Relaxed crystal structures

MgNiBeSn (F-43m), relaxed in r2SCAN:
{"group": "F-43m", "cell": {"a": 6.151}, "sites": [["Mg", "4a", 0, 0, 0], ["Ni", "4c", 0.25, 0.25, 0.25], ["Sn", "4b", 0.5, 0.5, 0.5], ["Be", "4d", 0.75, 0.75, 0.75]]}

Ni3Ga3Sn4 (Im-3m), relaxed in r2SCAN:
{"group": "Im-3m", "cell": {"a": 8.986}, "sites": [["Ni", "12e", 0.358, 0, 0], ["Ga", "12d", 0.25, 0, 0.5], ["Sn", "16f", 0.1633, 0.1633, 0.1633]]}

NiSnTe (P213), relaxed in r2SCAN:
{"group": "P2_13", "cell": {"a": 6.32}, "sites": [["Ni", "4a", 0.9956, 0.9956, 0.9956], ["Sn", "4a", 0.6322, 0.6322, 0.6322], ["Te", "4a", 0.3664, 0.3664, 0.3664]]}
